Relaxed structures: Fddd Sc2Se3(001) on Fm-3m KBr(100)

3 cells of Sc2Se3(001) on 6 of KBr(100), with [110] along [001]; the film is strained by +4.4% and −1.5% in the plane and −0.6% along its normal. The learned potential PET-MAD placed the film on the substrate, for up to three pairs of terminations. DFT then relaxed up to 6 Å on each side of the interface, with the rest of the substrate held and the rest of the film rigid, and the same atoms of each slab alone.

The interface (36 Br, 36 K, 48 Sc and 72 Se atoms), relaxed in r2SCAN+rVV10:
192
Lattice="4.6282 4.6282 0 -13.8845 13.8845 0 0 0 53.76" pbc="T T F"
K -2.313 2.314 6.84
K 2.315 2.314 6.84
Br 0 4.626 6.823
Br 4.628 4.626 6.823
K -6.941 6.942 6.84
K -2.313 6.942 6.84
Br -4.628 9.254 6.823
Br 0 9.254 6.823
K -11.569 11.57 6.84
K -6.941 11.57 6.84
Br -9.256 13.882 6.823
Br -4.628 13.882 6.823
Br 2.309 2.313 10.105
K -4.617 4.636 10.094
K 0.012 4.636 10.094
Br -2.319 6.941 10.105
Br 2.309 6.941 10.105
K -9.245 9.264 10.094
K -4.617 9.264 10.094
Br -6.947 11.569 10.105
Br -2.319 11.569 10.105
K -13.873 13.893 10.094
K -9.245 13.893 10.094
Br -6.947 16.198 10.105
Br 0 0 13.375
K -2.314 2.314 13.375
K 2.314 2.314 13.375
Br -4.628 4.628 13.375
Br 0 4.628 13.375
K -6.942 6.942 13.375
K -2.314 6.942 13.375
Br -9.256 9.256 13.375
Br -4.628 9.256 13.375
K -11.57 11.57 13.375
K -6.942 11.57 13.375
Br -9.256 13.884 13.375
K 0 0 16.648
Br -2.314 2.314 16.648
Br 2.314 2.314 16.648
K -4.628 4.628 16.648
K 0 4.628 16.648
Br -6.942 6.942 16.648
Br -2.314 6.942 16.648
K -9.256 9.256 16.648
K -4.628 9.256 16.648
Br -11.57 11.57 16.648
Br -6.942 11.57 16.648
K -9.256 13.884 16.648
K -2.321 6.937 19.814
K 2.154 2.16 19.906
Br -0.203 4.398 19.85
K 2.046 6.752 19.89
K -6.686 7.114 19.906
Br -0.001 9.253 19.94
Br -4.445 9.47 19.86
K -6.799 11.713 19.915
Br 4.442 4.479 19.983
Br -9.088 9.389 19.988
Br -9.267 13.876 20.005
K -6.943 16.187 19.964
Br -2.313 6.944 22.857
K -0.836 3.996 22.984
K -3.829 9.866 23.006
Br 1.806 2.031 23.06
Br -6.472 11.833 23.062
K 4.186 4.262 23.351
K -8.832 9.581 23.361
K -9.283 13.871 23.352
Br -6.958 16.172 23.442
Br 1.325 6.27 23.545
Br -5.974 7.559 23.543
K -0.006 9.23 24.148
Se -1.709 5.009 26.008
Se -2.94 8.807 26.012
Sc 0.923 5.471 26.147
Se -8.969 11.884 26.081
Se -9.57 15.814 26.085
Se -1.069 1.114 26.172
Sc -5.575 8.348 26.154
Se -3.582 12.695 26.169
Sc -6.958 16.17 26.198
Sc -2.325 6.912 27.816
Sc -1.462 3.097 27.886
Se 1.193 3.513 27.9
Se -5.077 6.479 27.859
Se 0.425 7.335 27.86
Sc -8.541 9.994 27.933
Se -5.845 10.302 27.903
Sc -3.186 10.723 27.888
Se -11.936 13.452 27.928
Sc -9.267 13.849 27.879
Se -6.601 14.248 27.918
Sc -10.003 17.705 27.937
Se -1.859 4.984 29.767
Sc 0.79 5.383 29.829
Se 3.428 5.811 29.817
Sc -5.438 8.423 29.833
Se -2.788 8.825 29.764
Se -8.933 11.955 29.809
Se -3.448 12.627 29.822
Se -9.595 15.736 29.813
Sc -6.952 16.161 29.848
Sc -1.551 3.047 31.708
Se 1.105 3.477 31.738
Se -5.066 6.562 31.738
Se 0.419 7.244 31.735
Se -5.752 10.329 31.735
Sc -3.094 10.761 31.708
Se -11.923 13.414 31.735
Sc -9.264 13.847 31.708
Se -6.609 14.276 31.738
Se -1.909 4.926 33.611
Sc 0.764 5.363 33.64
Se 3.434 5.797 33.612
Sc -5.407 8.448 33.64
Se -2.737 8.882 33.612
Sc -0.009 9.216 33.565
Se -8.908 11.968 33.612
Sc -6.18 12.302 33.565
Se -3.452 12.64 33.611
Sc -12.351 15.387 33.565
Se -9.622 15.725 33.611
Sc -6.95 16.162 33.64
Sc -1.551 3.048 35.522
Se 1.142 3.387 35.467
Se -5.029 6.472 35.467
Se 0.382 7.335 35.465
Se -5.789 10.421 35.465
Sc -3.094 10.762 35.522
Se -11.96 13.506 35.465
Sc -9.264 13.847 35.522
Se -6.572 14.186 35.467
Sc -0.009 9.218 37.404
Sc -6.18 12.304 37.404
Sc -12.35 15.389 37.404
Se -1.161 1.167 37.461
Se -1.943 4.93 37.461
Se -2.704 8.881 37.461
Se -8.875 11.966 37.461
Se -3.486 12.644 37.461
Se -9.656 15.729 37.461
Se 1.177 3.383 39.316
Se -4.994 6.468 39.316
Sc -2.323 6.907 39.286
Se 0.348 7.34 39.314
Sc -8.493 9.993 39.286
Se -5.823 10.425 39.314
Se -11.994 13.511 39.314
Se -6.537 14.182 39.316
Sc -10.036 17.706 39.286
Sc -1.552 3.046 39.364
Sc -3.095 10.759 39.364
Sc -9.266 13.845 39.364
Se -1.98 5.02 41.188
Se 3.503 5.704 41.193
Se -2.668 8.789 41.193
Sc -0.009 9.217 41.218
Se -8.838 11.874 41.193
Sc -6.18 12.303 41.218
Se -3.522 12.733 41.188
Sc -12.35 15.388 41.218
Se -9.693 15.819 41.188
Sc -2.326 6.903 43.06
Sc -8.497 9.989 43.06
Sc -10.04 17.703 43.06
Se 1.205 3.397 43.16
Se -4.966 6.482 43.16
Se 0.318 7.323 43.164
Se -5.852 10.408 43.164
Se -12.023 13.494 43.164
Se -6.509 14.196 43.16
Se -1.944 4.951 44.96
Se 3.461 5.777 44.956
Se -2.71 8.862 44.956
Se -8.88 11.948 44.956
Se -3.487 12.665 44.96
Se -9.658 15.75 44.96
Sc 0.756 5.366 45.106
Sc -5.415 8.451 45.106
Sc -0.011 9.221 45.099
Sc -6.182 12.307 45.099
Sc -12.353 15.392 45.099
Sc -6.957 16.165 45.106
Sc -2.329 6.909 46.576
Sc -8.5 9.994 46.576
Sc -10.043 17.708 46.576
Se 1.309 3.467 46.934
Se -4.862 6.553 46.934
Se 0.203 7.253 46.937
Se -5.968 10.339 46.937
Se -12.139 13.424 46.937
Se -6.404 14.266 46.934

The strained slab of Fddd Sc2Se3(001) alone (48 Sc and 72 Se atoms), relaxed in r2SCAN+rVV10:
120
Lattice="4.6282 4.6282 0 -13.8845 13.8845 0 0 0 34.56" pbc="T T F"
Se -1.774 5.014 6.812
Se 3.292 5.708 6.812
Se -7.945 8.1 6.813
Se -2.879 8.793 6.811
Se -9.05 11.879 6.812
Se -9.488 15.814 6.813
Sc 0.759 5.362 7.143
Sc -5.412 8.448 7.143
Sc -6.955 16.161 7.143
Sc -2.328 6.906 8.641
Sc -8.499 9.992 8.642
Sc -10.041 17.706 8.643
Sc -1.555 3.048 8.65
Sc -3.097 10.762 8.65
Sc -9.268 13.848 8.65
Se 1.139 3.42 8.777
Se -5.032 6.505 8.777
Se 0.38 7.301 8.779
Se -5.791 10.387 8.779
Se -11.962 13.472 8.779
Se -6.574 14.219 8.777
Se -1.883 4.931 10.581
Se 3.405 5.789 10.58
Se -2.766 8.875 10.58
Se -8.937 11.96 10.58
Se -3.426 12.644 10.581
Se -9.597 15.73 10.581
Sc 0.761 5.36 10.686
Sc -5.41 8.445 10.686
Sc -6.953 16.159 10.687
Sc -1.551 3.047 12.525
Sc -3.094 10.761 12.525
Sc -9.264 13.847 12.525
Se 1.105 3.477 12.555
Se -5.066 6.562 12.555
Se 0.419 7.244 12.552
Se -5.752 10.329 12.552
Se -11.923 13.414 12.552
Se -6.609 14.276 12.555
Se -1.909 4.926 14.428
Se 3.434 5.797 14.428
Se -2.737 8.882 14.428
Sc -0.009 9.216 14.381
Se -8.908 11.968 14.428
Sc -6.18 12.302 14.381
Se -3.452 12.64 14.428
Sc -12.351 15.387 14.381
Se -9.622 15.725 14.428
Sc 0.764 5.363 14.457
Sc -5.407 8.448 14.457
Sc -6.95 16.162 14.457
Sc -1.551 3.048 16.338
Se 1.142 3.387 16.284
Se -5.029 6.472 16.284
Se 0.382 7.335 16.281
Se -5.789 10.421 16.281
Sc -3.094 10.762 16.338
Se -11.96 13.506 16.281
Sc -9.264 13.847 16.338
Se -6.572 14.186 16.284
Sc -0.009 9.218 18.221
Sc -6.18 12.304 18.221
Sc -12.35 15.389 18.221
Se -1.161 1.167 18.278
Se -1.943 4.93 18.277
Se -2.704 8.881 18.278
Se -8.875 11.966 18.278
Se -3.486 12.644 18.277
Se -9.656 15.729 18.277
Se 1.177 3.383 20.132
Se -4.994 6.468 20.132
Sc -2.323 6.907 20.103
Se 0.348 7.34 20.131
Sc -8.493 9.993 20.103
Se -5.823 10.425 20.131
Se -11.994 13.511 20.131
Se -6.537 14.182 20.132
Sc -10.036 17.706 20.103
Sc -1.552 3.046 20.18
Sc -3.095 10.759 20.18
Sc -9.266 13.845 20.18
Se -1.98 5.02 22.004
Se 3.503 5.704 22.009
Se -2.668 8.789 22.009
Sc -0.009 9.217 22.035
Se -8.838 11.874 22.009
Sc -6.18 12.303 22.035
Se -3.522 12.733 22.004
Sc -12.35 15.388 22.035
Se -9.693 15.819 22.004
Sc -2.326 6.903 23.876
Sc -8.497 9.989 23.876
Sc -10.04 17.703 23.876
Se 1.205 3.397 23.976
Se -4.966 6.482 23.976
Se 0.318 7.323 23.981
Se -5.852 10.408 23.981
Se -12.023 13.494 23.981
Se -6.509 14.196 23.976
Se -1.944 4.951 25.777
Se 3.461 5.777 25.773
Se -2.71 8.862 25.773
Se -8.88 11.948 25.773
Se -3.487 12.665 25.777
Se -9.658 15.75 25.777
Sc 0.756 5.366 25.923
Sc -5.415 8.451 25.923
Sc -0.011 9.221 25.915
Sc -6.182 12.307 25.915
Sc -12.353 15.392 25.915
Sc -6.957 16.165 25.923
Sc -2.329 6.909 27.392
Sc -8.5 9.994 27.392
Sc -10.043 17.708 27.392
Se 1.309 3.467 27.75
Se -4.862 6.553 27.75
Se 0.203 7.253 27.753
Se -5.968 10.339 27.753
Se -12.139 13.424 27.753
Se -6.404 14.266 27.75
